Relaxed point defects in DyPtBi (F-43m)

Each is one defect in a periodic cell, named by the atoms that it adds and removes. Nearby atoms may have rearranged, and its site needn't be the most stable one. Unless it was free, the lattice is the bulk crystal's, which may come from another functional.

One interstitial Cl atom (Bi27ClDy27Pt27), relaxed in r2SCAN with the lattice free:
82
Lattice="10.0555 0 -10.0555 -10.0555 -10.0555 0 0 10.0555 -10.0555" pbc="T T T"
Pt 1.676 1.675 -18.463
Pt 5.036 5.036 -18.463
Pt 8.384 8.383 -18.385
Bi 0.012 0.012 -16.787
Bi 3.356 3.356 -16.783
Bi 6.7 6.699 -16.787
Pt 1.679 -1.666 -15.106
Pt -1.666 1.678 -15.106
Pt 5.036 1.675 -15.103
Pt 1.676 5.036 -15.103
Pt 8.378 5.033 -15.106
Pt 5.033 8.377 -15.106
Bi -0.002 -3.342 -13.426
Bi -3.342 -0.002 -13.426
Dy 0.007 0.007 -13.435
Bi 3.359 0.012 -13.44
Bi 0.012 3.359 -13.44
Dy 3.356 3.356 -13.43
Bi 6.7 3.352 -13.44
Bi 3.353 6.699 -13.44
Dy 6.705 6.704 -13.435
Pt -1.672 -1.672 -11.755
Pt 4.958 -1.672 -11.755
Pt 1.679 1.678 -11.761
Pt 8.384 1.754 -11.755
Pt -1.672 4.957 -11.755
Pt 5.033 5.033 -11.761
Pt 1.754 8.383 -11.755
Pt 1.679 -5.023 -11.749
Pt -5.022 1.678 -11.749
Dy -3.35 -6.677 -10.078
Bi 0.012 -6.703 -10.071
Dy 0.007 -3.351 -10.076
Bi 3.359 -3.356 -10.071
Dy -6.677 -3.35 -10.078
Bi -3.342 -3.342 -10.085
Bi -6.703 0.012 -10.071
Dy -3.351 0.007 -10.076
Bi -0.002 -0.002 -10.085
Dy 3.333 0.006 -10.078
Dy 0.006 3.333 -10.078
Bi -3.356 3.359 -10.071
Bi 3.356 3.356 -10.072
Bi 6.623 0.088 -9.995
Bi 0.089 6.623 -9.995
Pt -1.666 -5.023 -8.405
Pt -5.022 -1.666 -8.405
Pt 1.679 -1.678 -8.405
Pt -1.678 1.678 -8.405
Pt 5.013 1.699 -8.385
Pt 1.699 5.013 -8.385
Dy -3.35 -3.35 -6.751
Dy 0.006 0.006 -6.751
Dy -3.35 -10.05 -6.705
Bi -3.356 -6.7 -6.728
Dy 0.003 -6.7 -6.728
Bi -6.7 -3.356 -6.728
Bi 0.012 -3.356 -6.724
Dy -10.049 -3.35 -6.705
Dy 3.356 -3.347 -6.728
Dy -6.7 0.003 -6.728
Bi -3.356 0.012 -6.724
Bi 3.356 0.012 -6.728
Dy -3.347 3.356 -6.728
Bi 0.012 3.356 -6.728
Dy 3.356 3.356 -6.728
Pt -5.043 -5.043 -5.071
Pt -1.672 -1.672 -5.126
Pt 1.699 1.699 -5.071
Bi -3.432 -3.432 -3.46
Bi 0.089 0.088 -3.46
Dy -6.677 -10.05 -3.378
Dy -10.049 -6.677 -3.378
Bi -6.7 -6.7 -3.384
Dy -3.35 -6.723 -3.378
Dy -6.723 -3.35 -3.378
Dy -0.046 -3.298 -3.326
Dy -3.297 -0.046 -3.326
Cl -1.672 -1.672 -1.7
Dy -3.297 -3.298 -0.074
Dy -0.046 -0.046 -0.074
Dy -6.7 -6.7 -0.025
